Relaxed structures from a DFT study of a single Mo adatom at a close-packed step, with Ti in every second site of its edge, of Mo(110)

They can include metastable forms and reference structures, such as a clean host or a free molecule. Learned potentials proposed many of the starting structures, and made any amorphous part.

A clean slab (Mo78Ti2, net moment 2.5 μB), relaxed in r2SCAN+rVV10 with the first 40 atoms held:
80
Lattice="10.8887 0 0 0 11.7612 0 0 0 24.7" pbc="T T F"
Mo 0.907 3.36 2
Mo 3.63 3.36 2
Mo 6.352 3.36 2
Mo 9.074 3.36 2
Mo 1.815 0.84 2.485
Mo 4.537 0.84 2.485
Mo 7.259 0.84 2.485
Mo 9.981 0.84 2.485
Mo 0 10.081 2.97
Mo 2.722 10.081 2.97
Mo 5.444 10.081 2.97
Mo 8.166 10.081 2.97
Mo 0.907 7.561 3.455
Mo 3.63 7.561 3.455
Mo 6.352 7.561 3.455
Mo 9.074 7.561 3.455
Mo 1.815 5.04 3.94
Mo 4.537 5.04 3.94
Mo 7.259 5.04 3.94
Mo 9.981 5.04 3.94
Mo 0 2.52 4.425
Mo 2.722 2.52 4.425
Mo 5.444 2.52 4.425
Mo 8.166 2.52 4.425
Mo 0.907 0 4.91
Mo 3.63 0 4.91
Mo 6.352 0 4.91
Mo 9.074 0 4.91
Mo 1.815 9.241 5.395
Mo 4.537 9.241 5.395
Mo 7.259 9.241 5.395
Mo 9.981 9.241 5.395
Mo 0 6.721 5.88
Mo 2.722 6.721 5.88
Mo 5.444 6.721 5.88
Mo 8.166 6.721 5.88
Mo 0.907 4.2 6.365
Mo 3.63 4.2 6.365
Mo 6.352 4.2 6.365
Mo 9.074 4.2 6.365
Mo 1.8 1.664 6.862
Mo 4.524 1.663 6.865
Mo 7.244 1.664 6.862
Mo 9.969 1.663 6.865
Mo 2.699 10.912 7.363
Mo 5.426 10.904 7.355
Mo 8.143 10.912 7.363
Mo 10.871 10.904 7.355
Mo 0.895 8.392 7.825
Mo 3.615 8.397 7.826
Mo 6.34 8.392 7.825
Mo 9.059 8.397 7.826
Mo 1.806 5.883 8.308
Mo 4.522 5.881 8.314
Mo 7.25 5.883 8.308
Mo 9.967 5.881 8.314
Mo 2.717 3.342 8.816
Mo 8.161 3.342 8.816
Mo 5.42 3.361 8.773
Mo 10.865 3.361 8.773
Mo 0.893 0.829 9.316
Mo 3.626 0.798 9.28
Mo 6.337 0.829 9.316
Mo 9.07 0.798 9.28
Mo 1.842 10.085 9.694
Mo 4.574 10.064 9.693
Mo 7.287 10.085 9.694
Mo 10.018 10.064 9.693
Mo 2.73 7.545 10.159
Mo 8.175 7.545 10.159
Mo 0.024 7.565 10.164
Mo 5.468 7.565 10.164
Mo 0.901 5.043 10.616
Mo 6.345 5.043 10.616
Mo 3.654 5.097 10.631
Mo 9.098 5.097 10.631
Mo 1.85 2.595 11.011
Mo 7.294 2.595 11.011
Ti 4.573 2.564 11.097
Ti 10.017 2.564 11.097

A clean slab (Mo78Ti2), relaxed in PBEsol with the first 40 atoms held:
80
Lattice="10.8412 0 0 0 11.7099 0 0 0 24.5923" pbc="T T F"
Mo 0.903 3.346 1.991
Mo 3.614 3.346 1.991
Mo 6.324 3.346 1.991
Mo 9.034 3.346 1.991
Mo 1.807 0.836 2.474
Mo 4.517 0.836 2.474
Mo 7.228 0.836 2.474
Mo 9.938 0.836 2.474
Mo 0 10.037 2.957
Mo 2.71 10.037 2.957
Mo 5.421 10.037 2.957
Mo 8.131 10.037 2.957
Mo 0.903 7.528 3.44
Mo 3.614 7.528 3.44
Mo 6.324 7.528 3.44
Mo 9.034 7.528 3.44
Mo 1.807 5.018 3.923
Mo 4.517 5.018 3.923
Mo 7.228 5.018 3.923
Mo 9.938 5.018 3.923
Mo 0 2.509 4.406
Mo 2.71 2.509 4.406
Mo 5.421 2.509 4.406
Mo 8.131 2.509 4.406
Mo 0.903 0 4.889
Mo 3.614 0 4.889
Mo 6.324 0 4.889
Mo 9.034 0 4.889
Mo 1.807 9.201 5.372
Mo 4.517 9.201 5.372
Mo 7.228 9.201 5.372
Mo 9.938 9.201 5.372
Mo 0 6.691 5.855
Mo 2.71 6.691 5.855
Mo 5.421 6.691 5.855
Mo 8.131 6.691 5.855
Mo 0.903 4.182 6.337
Mo 3.614 4.182 6.337
Mo 6.324 4.182 6.337
Mo 9.034 4.182 6.337
Mo 1.79 1.658 6.831
Mo 4.503 1.657 6.833
Mo 7.211 1.658 6.831
Mo 9.923 1.657 6.833
Mo 2.689 10.868 7.327
Mo 5.404 10.862 7.32
Mo 8.11 10.868 7.327
Mo 10.825 10.862 7.32
Mo 0.893 8.36 7.788
Mo 3.601 8.364 7.789
Mo 6.314 8.36 7.788
Mo 9.022 8.364 7.789
Mo 1.799 5.858 8.268
Mo 4.504 5.856 8.274
Mo 7.219 5.858 8.268
Mo 9.925 5.856 8.274
Mo 5.395 3.342 8.735
Mo 10.816 3.342 8.735
Mo 2.703 3.327 8.77
Mo 8.123 3.327 8.77
Mo 3.61 0.794 9.236
Mo 9.031 0.794 9.236
Mo 0.889 0.82 9.27
Mo 6.31 0.82 9.27
Mo 1.83 10.035 9.647
Mo 4.55 10.017 9.644
Mo 7.25 10.035 9.647
Mo 9.97 10.017 9.644
Mo 0.023 7.53 10.115
Mo 2.719 7.513 10.11
Mo 5.444 7.53 10.115
Mo 8.14 7.513 10.11
Mo 0.901 5.028 10.563
Mo 6.322 5.028 10.563
Mo 3.643 5.072 10.578
Mo 9.064 5.072 10.578
Mo 1.837 2.588 10.947
Mo 7.257 2.588 10.947
Ti 4.554 2.56 11.033
Ti 9.974 2.56 11.033

A clean slab (Mo78Ti2), relaxed in RPBE with the first 40 atoms held:
80
Lattice="10.9981 0 0 0 11.8794 0 0 0 24.9482" pbc="T T F"
Mo 0.916 3.394 2.02
Mo 3.666 3.394 2.02
Mo 6.415 3.394 2.02
Mo 9.165 3.394 2.02
Mo 1.833 0.849 2.51
Mo 4.583 0.849 2.51
Mo 7.332 0.849 2.51
Mo 10.082 0.849 2.51
Mo 0 10.182 3
Mo 2.75 10.182 3
Mo 5.499 10.182 3
Mo 8.249 10.182 3
Mo 0.916 7.637 3.49
Mo 3.666 7.637 3.49
Mo 6.415 7.637 3.49
Mo 9.165 7.637 3.49
Mo 1.833 5.091 3.98
Mo 4.583 5.091 3.98
Mo 7.332 5.091 3.98
Mo 10.082 5.091 3.98
Mo 0 2.546 4.47
Mo 2.75 2.546 4.47
Mo 5.499 2.546 4.47
Mo 8.249 2.546 4.47
Mo 0.916 0 4.959
Mo 3.666 0 4.959
Mo 6.415 0 4.959
Mo 9.165 0 4.959
Mo 1.833 9.334 5.449
Mo 4.583 9.334 5.449
Mo 7.332 9.334 5.449
Mo 10.082 9.334 5.449
Mo 0 6.788 5.939
Mo 2.75 6.788 5.939
Mo 5.499 6.788 5.939
Mo 8.249 6.788 5.939
Mo 0.916 4.243 6.429
Mo 3.666 4.243 6.429
Mo 6.415 4.243 6.429
Mo 9.165 4.243 6.429
Mo 1.815 1.681 6.931
Mo 4.566 1.68 6.934
Mo 7.314 1.681 6.931
Mo 10.065 1.68 6.934
Mo 2.723 11.023 7.436
Mo 5.478 11.016 7.427
Mo 8.222 11.023 7.436
Mo 10.977 11.016 7.427
Mo 0.904 8.478 7.904
Mo 3.651 8.483 7.905
Mo 6.403 8.478 7.904
Mo 9.15 8.483 7.905
Mo 1.825 5.942 8.393
Mo 4.568 5.94 8.399
Mo 7.324 5.942 8.393
Mo 10.067 5.94 8.399
Mo 2.744 3.374 8.907
Mo 5.475 3.393 8.865
Mo 8.243 3.374 8.907
Mo 10.974 3.393 8.865
Mo 0.902 0.836 9.406
Mo 3.665 0.806 9.368
Mo 6.401 0.836 9.406
Mo 9.164 0.806 9.368
Mo 1.855 10.185 9.781
Mo 4.616 10.165 9.78
Mo 7.354 10.185 9.781
Mo 10.115 10.165 9.78
Mo 0.025 7.641 10.259
Mo 2.758 7.621 10.255
Mo 5.525 7.641 10.259
Mo 8.257 7.621 10.255
Mo 0.912 5.097 10.717
Mo 3.698 5.15 10.732
Mo 6.411 5.097 10.717
Mo 9.197 5.15 10.732
Mo 1.868 2.622 11.111
Mo 7.367 2.622 11.111
Ti 4.626 2.59 11.203
Ti 10.125 2.59 11.203
